Relaxed structures from a DFT study of CF4 adsorbed on β-Si3N4(0001) with 6.0 F and 6.0 NH per nm²

They can include metastable forms and reference structures, such as a clean host or a free molecule. Learned potentials proposed many of the starting structures, and made any amorphous part.

A slab (CF13H27N60Si45), relaxed in r2SCAN+rVV10 with the first 60 atoms held:
146
Lattice="13.1581 0 0 -6.5791 11.3953 0 0 0 25" pbc="T T F"
H 10.907 0.976 5
H 6.859 1.361 5
H 1.971 1.461 5
H 4.328 4.775 5
H 0.28 5.159 5
H 8.55 5.26 5
H -2.251 8.573 5
H 6.859 8.957 5
H 1.971 9.058 5
H 4.546 1.866 5.36
H -0.657 2.727 5.36
H 9.268 3.005 5.359
H -2.033 5.664 5.36
H 5.922 6.525 5.36
H 2.689 6.803 5.359
H 4.546 9.463 5.36
H -0.657 10.323 5.36
H -3.89 10.602 5.359
N 8.772 0 6.197
Si 10.487 0.212 6.197
Si 7.731 1.379 6.197
Si 1.52 2.207 6.197
N -0.203 2.392 6.197
N 4.609 2.426 6.197
N 8.752 2.779 6.197
N 2.193 3.798 6.197
Si 3.908 4.011 6.197
Si 1.152 5.177 6.197
Si 8.099 6.006 6.197
N -1.97 6.225 6.197
N 6.376 6.191 6.197
N 2.173 6.577 6.197
N -4.386 7.597 6.197
Si -2.672 7.809 6.197
Si 7.731 8.975 6.197
Si 1.52 9.804 6.197
N -0.203 9.989 6.197
N 4.609 10.023 6.197
N -4.406 10.375 6.197
N 4.386 0 7.649
N 10.985 1.02 7.649
N 1.97 1.372 7.649
N 6.782 1.406 7.649
Si 5.059 1.591 7.649
Si -1.152 2.42 7.649
Si 9.251 3.586 7.649
N -2.193 3.799 7.649
N 4.406 4.818 7.649
N 0.203 5.205 7.649
N 8.549 5.171 7.649
Si -1.52 5.389 7.649
Si 5.427 6.218 7.649
Si 2.672 7.384 7.649
N 4.386 7.597 7.649
N -2.173 8.617 7.649
N 1.97 8.969 7.649
N 6.782 9.003 7.649
Si 5.059 9.188 7.649
Si -1.152 10.017 7.649
Si -3.908 11.183 7.649
N 8.772 0 9.104
Si 10.488 0.202 9.092
Si 7.738 1.385 9.092
Si 1.51 2.21 9.093
N -0.218 2.386 9.104
N 4.621 2.416 9.103
N 8.755 2.794 9.103
N 2.193 3.798 9.104
Si 3.91 4 9.092
Si 1.16 5.184 9.092
Si 8.089 6.01 9.092
N -1.958 6.215 9.103
N 6.361 6.186 9.104
N 2.177 6.592 9.104
N -4.386 7.597 9.104
Si -2.669 7.8 9.092
Si 7.739 8.983 9.092
Si 1.51 9.808 9.092
N -0.218 9.983 9.104
N 4.621 10.013 9.104
N -4.404 10.391 9.104
N 10.949 1.028 10.535
N 1.994 1.398 10.538
N 6.792 1.372 10.537
N 4.37 4.827 10.535
N 0.214 5.17 10.535
N 8.574 5.197 10.535
N -2.208 8.624 10.537
N 1.995 8.995 10.536
N 6.793 8.969 10.536
Si 5.075 1.589 10.569
Si -1.163 2.406 10.569
Si 9.244 3.602 10.568
Si -1.503 5.386 10.568
Si 5.417 6.205 10.57
Si 2.665 7.401 10.57
Si 5.077 9.186 10.57
Si -1.162 10.003 10.57
Si -3.914 11.198 10.571
N 4.386 0 10.67
N -2.193 3.798 10.669
N 4.386 7.597 10.673
N -0.143 2.355 11.944
N 4.61 2.5 11.941
N 8.69 2.745 11.943
N 6.439 6.151 11.944
N -1.969 6.294 11.943
N 2.107 6.543 11.944
N -0.141 9.95 11.944
N 4.612 10.098 11.945
N -4.469 10.34 11.945
Si 10.464 0.23 11.98
Si 7.729 1.353 11.98
Si 1.543 2.219 11.981
Si 3.885 4.029 11.98
Si 1.147 5.149 11.98
Si 8.125 6.016 11.98
Si -2.693 7.823 11.98
Si 7.728 8.948 11.98
Si 1.545 9.815 11.98
N 8.771 0 12.133
N 2.192 3.799 12.133
N -4.386 7.596 12.132
H 4.611 1.968 12.802
H -0.61 2.592 12.81
H 9.127 3.032 12.81
H -1.939 5.772 12.81
H 5.972 6.388 12.811
H 2.547 6.828 12.811
H 4.639 9.575 12.811
H -0.61 10.194 12.808
H -4.015 10.615 12.808
F 10.924 1.072 13.254
F 6.778 1.34 13.261
F 2.034 1.405 13.262
F 4.345 4.87 13.254
F 0.188 5.127 13.254
F 8.624 5.196 13.254
F -2.229 8.651 13.261
F 6.768 8.924 13.254
F 2.045 8.996 13.254
F -2.184 11.372 14.043
C 4.56 0.422 15.294
F 4.577 1.743 15.277
F -0.877 11.356 15.764
F -3.02 11.39 16.038

A slab (CF13H27N60Si45), relaxed in r2SCAN+rVV10 with the first 60 atoms held:
146
Lattice="13.1581 0 0 -6.5791 11.3953 0 0 0 25" pbc="T T F"
H 10.907 0.976 5
H 6.859 1.361 5
H 1.971 1.461 5
H 4.328 4.775 5
H 0.28 5.159 5
H 8.55 5.26 5
H -2.251 8.573 5
H 6.859 8.957 5
H 1.971 9.058 5
H 4.546 1.866 5.36
H -0.657 2.727 5.36
H 9.268 3.005 5.359
H -2.033 5.664 5.36
H 5.922 6.525 5.36
H 2.689 6.803 5.359
H 4.546 9.463 5.36
H -0.657 10.323 5.36
H -3.89 10.602 5.359
N 8.772 0 6.197
Si 10.487 0.212 6.197
Si 7.731 1.379 6.197
Si 1.52 2.207 6.197
N -0.203 2.392 6.197
N 4.609 2.426 6.197
N 8.752 2.779 6.197
N 2.193 3.798 6.197
Si 3.908 4.011 6.197
Si 1.152 5.177 6.197
Si 8.099 6.006 6.197
N -1.97 6.225 6.197
N 6.376 6.191 6.197
N 2.173 6.577 6.197
N -4.386 7.597 6.197
Si -2.672 7.809 6.197
Si 7.731 8.975 6.197
Si 1.52 9.804 6.197
N -0.203 9.989 6.197
N 4.609 10.023 6.197
N -4.406 10.375 6.197
N 4.386 0 7.649
N 10.985 1.02 7.649
N 1.97 1.372 7.649
N 6.782 1.406 7.649
Si 5.059 1.591 7.649
Si -1.152 2.42 7.649
Si 9.251 3.586 7.649
N -2.193 3.799 7.649
N 4.406 4.818 7.649
N 0.203 5.205 7.649
N 8.549 5.171 7.649
Si -1.52 5.389 7.649
Si 5.427 6.218 7.649
Si 2.672 7.384 7.649
N 4.386 7.597 7.649
N -2.173 8.617 7.649
N 1.97 8.969 7.649
N 6.782 9.003 7.649
Si 5.059 9.188 7.649
Si -1.152 10.017 7.649
Si -3.908 11.183 7.649
N 8.772 0 9.104
Si 10.488 0.202 9.092
Si 7.738 1.385 9.092
Si 1.51 2.21 9.093
N -0.218 2.386 9.104
N 4.621 2.416 9.104
N 8.755 2.794 9.103
N 2.193 3.798 9.104
Si 3.909 4 9.092
Si 1.16 5.184 9.092
Si 8.089 6.01 9.092
N -1.958 6.215 9.103
N 6.361 6.186 9.104
N 2.176 6.592 9.104
N -4.386 7.597 9.104
Si -2.67 7.799 9.092
Si 7.739 8.983 9.092
Si 1.51 9.807 9.092
N -0.218 9.983 9.104
N 4.621 10.013 9.104
N -4.404 10.391 9.104
N 10.949 1.028 10.535
N 1.994 1.398 10.538
N 6.793 1.372 10.537
N 4.37 4.828 10.535
N 0.214 5.169 10.535
N 8.574 5.197 10.535
N -2.208 8.624 10.537
N 1.996 8.995 10.535
N 6.792 8.968 10.536
Si 5.076 1.589 10.569
Si -1.163 2.406 10.569
Si 9.244 3.602 10.568
Si -1.502 5.386 10.568
Si 5.417 6.205 10.57
Si 2.665 7.4 10.57
Si 5.076 9.186 10.57
Si -1.162 10.003 10.57
Si -3.914 11.198 10.571
N 4.386 0 10.67
N -2.193 3.798 10.668
N 4.386 7.597 10.673
N -0.143 2.354 11.944
N 4.611 2.501 11.942
N 8.69 2.745 11.943
N 6.438 6.15 11.944
N -1.969 6.294 11.943
N 2.107 6.543 11.944
N -0.14 9.949 11.944
N 4.612 10.098 11.945
N -4.471 10.34 11.945
Si 10.464 0.23 11.98
Si 7.729 1.353 11.981
Si 1.543 2.219 11.982
Si 3.885 4.029 11.98
Si 1.147 5.149 11.98
Si 8.125 6.016 11.98
Si -2.693 7.822 11.981
Si 7.727 8.947 11.98
Si 1.546 9.815 11.98
N 8.771 0 12.133
N 2.192 3.799 12.133
N -4.386 7.596 12.132
H 4.621 1.972 12.804
H -0.611 2.59 12.81
H 9.128 3.031 12.81
H -1.938 5.772 12.81
H 5.972 6.389 12.811
H 2.546 6.828 12.811
H 4.638 9.574 12.811
H -0.608 10.195 12.808
H -4.014 10.612 12.806
F 10.923 1.073 13.254
F 6.779 1.34 13.263
F 2.031 1.405 13.263
F 4.344 4.87 13.254
F 0.188 5.126 13.254
F 8.624 5.196 13.254
F -2.23 8.65 13.262
F 6.767 8.922 13.253
F 2.046 8.996 13.254
F -2.192 11.38 13.982
C 4.457 0.326 15.274
F 4.479 1.644 15.367
F -1.022 11.213 15.793
F -3.18 11.243 15.9
